Relaxed surfaces of GaTlF6 (R-3)

Miller indices refer to the conventional cell with roughly a = 5.2 Å, c = 13.9 Å. A slab's termination, or an adsorbate's site, needn't be the most stable one. Unless it was free, the lattice is the bulk crystal's, which may come from another functional.

A (01-12) slab (18 F, 3 Ga and 3 Tl atoms), relaxed in r2SCAN+rVV10:
24
Lattice="5.0086 0 0 0 5.531 0 0 0 25.1844" pbc="T T F"
F 0.817 0.732 7.26
F 4.117 2.616 8.25
F 3.411 0.013 8.302
Ga 4.998 0.977 8.796
Tl 2.488 3.782 8.985
F 1.487 1.995 9.495
F 0.709 4.837 9.494
F 4.258 1.237 10.534
F 3.365 4.009 10.956
F 1.753 0.363 11.991
F 0.993 3.312 11.966
Tl 0 1.493 12.592
Ga 2.504 4.259 12.592
F 3.256 2.624 13.193
F 4.016 5.206 13.219
F 1.643 4.508 14.229
F 0.75 1.749 14.65
F 3.522 0.992 15.689
F 4.3 3.681 15.691
Tl 2.521 4.735 16.2
Ga 0.011 2.01 16.388
F 0.891 0.37 16.935
F 1.597 2.973 16.882
F 4.192 2.255 17.925

A (11-26) slab (42 F, 7 Ga and 7 Tl atoms), relaxed in r2SCAN+rVV10:
56
Lattice="7.4618 0 0 -3.3619 7.9972 0 0 0 25.2781" pbc="T T F"
F 1.831 7.31 6.059
F 3.43 0.955 7.007
Ga 5.334 0.465 7.333
F 7.221 0.155 7.484
F 5.675 2.239 7.54
F 1.478 3.188 7.515
F 4.333 4.908 7.601
Tl 1.622 1.054 8.03
F -0.309 4.575 9.027
F 4.815 0.134 9.079
Tl 5.054 3.8 9.086
F -1.381 7.215 9.1
Ga 1.325 3.789 9.318
F 2.198 5.438 9.373
F 0.496 2.067 9.545
F 3.005 2.83 9.5
F 3.895 7.721 10.548
F 5.667 2.589 10.741
F 4.892 5.317 10.709
Ga -1.849 7.007 10.931
Tl 1.905 6.988 10.906
F 2.219 0.752 11.178
F 1.227 3.857 11.216
F -0.113 6.33 11.26
F 4.867 0.63 12.289
F 2.614 5.755 12.52
Tl 1.845 2.344 12.639
Ga 5.576 2.344 12.639
F 3.862 3.091 12.593
F -0.172 1.597 12.686
F -2.286 6.93 12.759
F -1.177 4.058 12.989
F 0.44 6.355 14.018
F 2.463 0.831 14.062
F 1.47 3.936 14.1
Ga 2.177 5.679 14.347
Tl -1.577 5.697 14.372
F 5.485 2.099 14.537
F 2.898 7.368 14.569
F 3.894 4.965 14.73
F 3.193 2.621 15.733
F 0.685 1.858 15.778
F -1.87 7.247 15.905
Ga 2.364 0.899 15.96
Tl 6.097 0.888 16.192
F -1.125 4.554 16.199
F 1.709 5.47 16.178
F 3.999 0.113 16.251
Tl 2.068 3.634 17.248
F 5.476 2.449 17.738
F 3.456 7.777 17.677
F 2.211 1.5 17.763
F 3.93 4.533 17.794
Ga -1.644 4.222 17.945
F 0.259 3.733 18.271
F -1.503 5.376 19.219

A (10-14) slab (24 F, 4 Ga and 4 Tl atoms), relaxed in r2SCAN+rVV10:
32
Lattice="5.0086 0 0 0 7.4618 0 0 0 24.7045" pbc="T T F"
F 3.601 5.658 6.788
F 1.028 2.238 7.083
Tl 4.91 5.167 8.195
F 0.726 7.243 8.181
Ga 0.063 1.53 8.361
F 4.093 3.143 8.494
F 3.499 0.735 9.018
F 1.643 4.534 9.219
F 0.833 1.806 10.03
F 3.93 5.559 10.146
F 1.655 6.577 10.937
Tl 2.619 1.052 11.005
Ga 2.409 4.845 10.958
F 3.2 3.14 11.06
F 0.863 4.176 11.778
F 4.366 0.35 12.029
F 3.147 5.226 12.676
F 1.641 1.4 12.926
F 4.313 2.436 13.645
Ga 0.095 0.731 13.747
Tl 4.894 4.524 13.699
F 0.849 6.461 13.767
F 3.583 0.017 14.558
F 1.671 3.77 14.674
F 0.861 1.041 15.486
F 4.014 4.841 15.687
F 3.42 2.433 16.21
Ga 2.441 4.046 16.343
Tl 2.603 0.409 16.51
F 1.778 5.794 16.524
F 1.477 3.338 17.621
F 3.912 7.38 17.916

A (0001) slab (36 F, 6 Ga and 6 Tl atoms), relaxed in r2SCAN+rVV10:
48
Lattice="5.0086 0 0 0 8.6751 0 0 0 28.5447" pbc="T T F"
F 3.542 3.391 8.037
F 0.713 1.579 8.122
F 3.041 0.807 8.38
F 1.093 4.182 8.362
F 3.848 6.347 8.62
F 1.168 7.017 8.588
Ga 2.17 2.541 8.678
Tl 4.779 8.546 9.19
Ga 0.27 5.48 9.34
F 1.823 2.729 10.47
F 4.321 4.376 10.511
F 1.592 0.016 10.589
F 4.185 1.428 10.637
F 1.556 5.604 10.709
F 4.347 7.206 10.913
Tl 0.087 2.863 11.9
Tl 2.399 7.247 11.922
F 0.853 1.239 13.111
F 3.261 3.072 13.088
F 3.483 0.014 13.167
F 0.94 4.334 13.196
F 3.231 5.703 13.202
F 0.738 7.243 13.307
Ga 0 0 14.272
Ga 2.504 4.338 14.272
F 4.271 1.432 15.237
F 1.778 2.972 15.343
F 4.068 4.341 15.349
F 4.155 7.436 15.434
F 1.526 8.661 15.378
F 1.748 5.603 15.456
Tl 2.61 1.428 16.622
Tl 4.921 5.812 16.644
F 0.662 1.469 17.632
F 3.453 3.071 17.836
F 0.823 7.248 17.908
F 0.687 4.299 18.034
F 3.416 8.66 17.956
F 3.186 5.946 18.075
Ga 4.739 3.196 19.205
Tl 0.229 0.129 19.355
F 1.16 2.328 19.924
Ga 2.838 6.134 19.866
F 3.841 1.658 19.957
F 3.916 4.493 20.183
F 1.968 7.868 20.165
F 4.296 7.096 20.423
F 1.466 5.284 20.508

A (01-12) slab (30 F, 5 Ga and 5 Tl atoms), relaxed in r2SCAN+rVV10 with the first 14 atoms held:
40
Lattice="5.0086 0 0 0 5.531 0 0 0 32.5795" pbc="T T F"
F 3.247 2.621 13.166
F 4.04 5.178 13.191
F 1.711 4.506 14.287
F 0.794 1.744 14.595
F 3.473 1.072 15.691
F 4.266 3.629 15.716
Ga 0 1.991 16.29
Tl 2.504 4.757 16.29
F 0.742 0.353 16.863
F 1.536 2.91 16.888
F 4.215 2.238 17.984
F 3.298 5.008 18.293
F 1.762 1.361 19.414
F 0.968 4.335 19.389
F 0.802 0.735 7.246
F 4.094 2.622 8.234
F 3.392 0.018 8.285
Ga 4.977 0.982 8.777
Tl 2.47 3.789 8.982
F 1.457 2.005 9.491
F 0.691 4.848 9.488
F 4.231 1.243 10.514
F 3.339 4.014 10.949
F 1.756 0.365 12.013
F 0.975 3.334 11.994
Tl 4.993 1.491 12.561
Ga 2.501 4.261 12.608
Tl 0.016 2.492 20.019
Ga 2.507 5.252 19.971
F 4.034 0.648 20.586
F 3.252 3.618 20.567
F 1.669 5.499 21.63
F 0.777 2.74 22.066
F 3.551 1.977 23.089
F 4.318 4.665 23.092
Tl 2.539 0.193 23.598
Ga 0.032 3 23.802
F 0.914 1.36 24.345
F 1.617 3.965 24.294
F 4.206 3.247 25.333
